Relaxed structures from a DFT study of the aqueous cleavage of the Ga-As bond of Ga(OH)2(H2O)-AsH2 (a cluster model of GaAs) by water; 3 further explicit waters, hydrolysis

They can include metastable forms and fragments. Learned potentials proposed many of the starting structures.

The reactants' complex (1 As, 1 Ga, 14 H and 7 O atoms, singlet), relaxed in B3LYP-D4 in a continuum of water:
23
pbc="F F F"
O 0.501 1.087 1.724
Ga 0.819 -0.687 1.207
O 0.984 1.133 -2.067
O -0.832 -1.144 0.159
As 1.035 -2.4 2.917
O -2.741 0.696 0.352
O -0.559 -1.061 -2.476
O -0.708 2.421 -0.212
O 2.092 -0.41 -0.135
H 0.014 1.142 2.559
H 1.477 0.602 -1.385
H -1.588 -0.494 0.279
H 0.005 -0.242 -2.475
H 1.334 -3.479 1.878
H 2.516 -2.1 3.14
H -2.16 1.449 0.082
H -3.395 0.606 -0.358
H -0.006 -1.754 -2.867
H -0.694 -1.196 -0.836
H -0.223 2.005 0.563
H -0.708 3.376 -0.051
H 0.384 1.693 -1.527
H 2.452 -1.245 -0.469

The products' complex (1 As, 1 Ga, 14 H and 7 O atoms, singlet), relaxed in B3LYP-D4 in a continuum of water:
23
pbc="F F F"
O 2.785 0.585 -1.115
Ga 1.433 0.269 0.084
O -0.096 1.359 -0.526
O 0.796 -1.463 0.213
As -0.206 -0.624 -3.275
O -1.866 -1.702 0.539
O 1.767 0.884 1.789
O -2.047 0.966 1.081
O -0.459 1.145 3.301
H 2.555 0.237 -1.989
H -0.374 1.063 -1.42
H -2.014 -2.312 1.277
H 1.056 -1.991 -0.557
H -0.489 -0.735 -4.767
H 1.217 -1.152 -3.397
H -0.793 -1.99 -2.949
H -0.876 -1.663 0.426
H 2.262 1.717 1.785
H 0.391 1.084 2.785
H -2.114 -0.015 0.956
H -0.918 1.25 0.091
H -0.436 2.016 3.725
H -1.575 1.072 1.945

An intermediate (1 As, 1 Ga, 14 H and 7 O atoms, singlet), relaxed in B3LYP-D4 in a continuum of water:
23
pbc="F F F"
O -2.484 -0.04 0.948
Ga -1.038 0.25 -0.173
O 0.152 1.443 0.617
O 2.387 1.177 -1.033
As 0.33 -1.83 -0.294
O -1.218 -1.288 3.114
O 0.837 0.662 -3.341
O 1.074 0.359 2.927
O -1.446 0.83 -1.887
H -3.151 -0.606 0.531
H -0.205 2.342 0.692
H 1.651 1.329 -0.397
H 1.919 1.003 -1.88
H 0.997 -2.096 -1.609
H -0.422 -3.1 -0.041
H 1.463 -1.915 0.681
H -0.383 -0.771 3.102
H -1.742 -0.894 2.38
H 0.851 1.408 -3.96
H -0.039 0.731 -2.876
H 1.874 -0.131 2.683
H 0.779 0.795 2.086
H -2.188 0.339 -2.272
